Relaxed structures: P63mc ZnO(10-10) on I41/amd TbVO4(110)

2 cells of ZnO(10-10) on 1 of TbVO4(110), with [1-213] along [1-1-1]; the film is strained by −2.6% and −3.1% in the plane and +3.4% along its normal. The learned potential PET-MAD placed the film on the substrate, for up to three pairs of terminations. DFT then relaxed up to 6 Å on each side of the interface, with the rest of the substrate held and the rest of the film rigid, and the same atoms of each slab alone.

The interface (64 O, 8 Tb, 8 V and 32 Zn atoms), relaxed in r2SCAN+rVV10:
112
Lattice="5.9414 0 0 -2.609 5.338 0 0 0 56" pbc="T T F"
O 4.623 1.217 7.026
O -1.282 4.12 7.018
V -1.305 2.67 7.889
Tb 2.968 0.001 8.118
O 3.202 2.3 8.838
O 0.122 3.04 8.848
O 1.379 0.423 9.601
O 1.947 4.92 9.607
V 0 0.001 10.518
Tb 1.666 2.67 10.465
O -0.197 1.411 11.439
O 3.534 3.924 11.433
O 2.774 1.417 12.077
O 0.56 3.92 12.079
V 2.971 0 13.008
Tb -1.304 2.669 13.008
O 4.338 0.435 13.937
O -1.006 4.903 13.937
O 0.299 2.234 14.598
O 3.034 3.104 14.598
Tb 0 0 15.528
V 1.666 2.669 15.528
O 1.876 1.249 16.457
O 1.457 4.089 16.457
O 4.846 1.249 17.118
O -1.514 4.089 17.118
Tb 2.971 0 18.048
V -1.304 2.669 18.048
O 3.27 2.234 18.977
O 0.063 3.104 18.977
O 1.367 0.435 19.638
O 1.965 4.903 19.638
V 0 0 20.568
Tb 1.666 2.669 20.568
O -0.201 1.415 21.505
O 3.548 3.915 21.486
O 2.752 1.416 22.141
O 0.606 3.913 22.182
V 2.957 0.007 23.067
Tb -1.292 2.669 23.117
O -1.071 4.866 23.894
O 4.325 0.502 23.958
O 3.067 3.129 24.807
O 0.215 2.272 24.941
Tb -0.007 0.028 25.461
V 1.73 2.641 25.787
O 2.096 0.963 26.078
O 1.307 4.316 26.297
Zn -0.26 4.593 27.484
O -2.158 5.255 27.709
O 2.188 2.645 27.812
Zn 3.833 1.766 28.046
O -0.662 2.837 28.598
Zn 0.844 1.549 28.698
Zn 2.462 4.317 28.741
O 3.489 0.102 28.874
Zn -1.18 3.055 30.525
O 1.295 1.395 30.598
O 3.054 4.027 30.597
Zn 2.974 0.39 30.708
Zn 0.014 0.328 31.616
O 4.34 1.448 31.609
Zn 1.736 3.012 31.606
O 0.07 4.056 31.637
O 0.521 0.057 33.481
Zn 3.853 1.682 33.491
O 2.188 2.726 33.481
Zn -0.422 4.351 33.491
O 3.49 0.056 34.512
Zn 0.883 1.684 34.502
O -0.785 2.725 34.512
Zn 2.55 4.353 34.502
Zn 3.02 0.347 36.385
O 1.354 1.392 36.374
Zn -1.255 3.016 36.385
O 3.021 4.061 36.374
Zn 0.05 0.349 37.396
O 4.323 1.391 37.406
Zn 1.716 3.018 37.396
O 0.048 4.06 37.406
O 0.521 0.057 39.268
Zn 3.853 1.682 39.278
O 2.188 2.726 39.268
Zn -0.422 4.351 39.278
O 3.49 0.056 40.299
Zn 0.883 1.684 40.289
O -0.785 2.725 40.299
Zn 2.55 4.353 40.289
Zn 3.02 0.347 42.172
O 1.354 1.392 42.162
Zn -1.255 3.016 42.172
O 3.021 4.061 42.162
Zn 0.05 0.349 43.183
O 4.323 1.391 43.193
Zn 1.716 3.018 43.183
O 0.048 4.06 43.193
O 0.536 0.053 45.038
O 2.202 2.722 45.038
Zn 3.871 1.677 45.081
Zn -0.404 4.346 45.081
Zn 0.875 1.694 46.014
Zn 2.541 4.364 46.014
O 3.493 0.059 46.101
O -0.782 2.728 46.101
O 1.371 1.39 47.903
O 3.037 4.059 47.903
Zn 3.02 0.359 48.048
Zn -1.255 3.028 48.048
Zn -0.111 0.46 48.645
Zn 1.555 3.13 48.645
O 4.299 1.415 48.985
O 0.024 4.084 48.985

The slab of I41/amd TbVO4(110) alone (32 O, 8 Tb and 8 V atoms), relaxed in r2SCAN+rVV10:
48
Lattice="5.9414 0 0 -2.609 5.338 0 0 0 33.6" pbc="T T F"
O 4.623 1.217 7.038
O -1.282 4.12 7.031
V -1.305 2.67 7.902
Tb 2.968 0.001 8.131
O 3.202 2.3 8.851
O 0.122 3.04 8.861
O 1.379 0.423 9.614
O 1.947 4.92 9.619
V 0 0.001 10.53
Tb 1.666 2.67 10.477
O 3.534 3.924 11.445
O -0.197 1.411 11.451
O 2.774 1.417 12.089
O 0.56 3.92 12.092
V 2.971 0 13.02
Tb -1.304 2.669 13.02
O 4.338 0.435 13.95
O -1.006 4.903 13.95
O 0.299 2.234 14.611
O 3.034 3.104 14.611
Tb 0 0 15.54
V 1.666 2.669 15.54
O 1.876 1.249 16.47
O 1.457 4.089 16.47
O 4.846 1.249 17.131
O -1.514 4.089 17.131
Tb 2.971 0 18.06
V -1.304 2.669 18.06
O 3.27 2.234 18.989
O 0.063 3.104 18.989
O 1.367 0.435 19.651
O 1.965 4.903 19.651
V 0 0 20.58
Tb 1.666 2.669 20.58
O -0.202 1.414 21.512
O 3.534 3.923 21.511
O 2.768 1.407 22.161
O 0.564 3.93 22.163
V 2.97 0 23.088
Tb 4.636 2.669 23.123
O 4.354 0.425 24
O -1.025 4.914 23.998
O 0.24 2.3 24.759
O 3.091 3.039 24.758
Tb 3.331 5.337 25.511
V 1.665 2.668 25.71
O 1.656 1.221 26.583
O 1.676 4.115 26.585

The strained slab of P63mc ZnO(10-10) alone (32 O and 32 Zn atoms), relaxed in r2SCAN+rVV10:
64
Lattice="5.9414 0 0 -2.609 5.338 0 0 0 34.56" pbc="T T F"
O 0.505 0.071 6.632
O 2.171 2.74 6.632
Zn 3.701 1.786 6.972
Zn -0.574 4.454 6.972
Zn 0.891 1.684 7.569
Zn 2.558 4.354 7.569
O 3.518 0.045 7.713
O -0.758 2.714 7.713
O 1.364 1.385 9.516
O 3.03 4.053 9.516
Zn 3.021 0.35 9.603
Zn -1.254 3.019 9.603
Zn 0.076 0.333 10.537
Zn 1.742 3.002 10.537
O 4.348 1.377 10.579
O 0.072 4.046 10.579
O 0.53 0.048 12.424
Zn 3.862 1.673 12.434
O 2.196 2.717 12.424
Zn -0.413 4.342 12.434
Zn 0.892 1.675 13.445
Zn 2.558 4.344 13.445
O 3.499 0.047 13.455
O -0.777 2.716 13.455
Zn 3.029 0.338 15.328
O 1.363 1.383 15.318
Zn -1.247 3.007 15.328
O 3.029 4.052 15.318
Zn 0.059 0.34 16.339
O 4.332 1.382 16.349
Zn 1.725 3.009 16.339
O 0.056 4.051 16.349
O 0.53 0.048 18.211
Zn 3.862 1.673 18.221
O 2.196 2.717 18.211
Zn -0.413 4.342 18.221
O 3.499 0.047 19.242
Zn 0.892 1.675 19.232
O -0.777 2.716 19.242
Zn 2.558 4.344 19.232
Zn 3.029 0.338 21.115
O 1.363 1.383 21.105
Zn -1.247 3.007 21.115
O 3.029 4.052 21.105
Zn 0.059 0.34 22.126
O 4.332 1.382 22.135
Zn 1.725 3.009 22.126
O 0.056 4.051 22.135
O 0.544 0.044 23.981
Zn 3.88 1.668 24.023
O 2.211 2.713 23.981
Zn -0.396 4.337 24.023
O 3.502 0.05 25.044
Zn 0.883 1.685 24.957
O -0.773 2.719 25.044
Zn 2.55 4.354 24.957
O 1.379 1.381 26.846
O 3.046 4.05 26.846
Zn 3.028 0.35 26.991
Zn -1.247 3.019 26.991
Zn -0.103 0.452 27.588
Zn 1.563 3.12 27.588
O 4.308 1.406 27.928
O 0.033 4.075 27.928
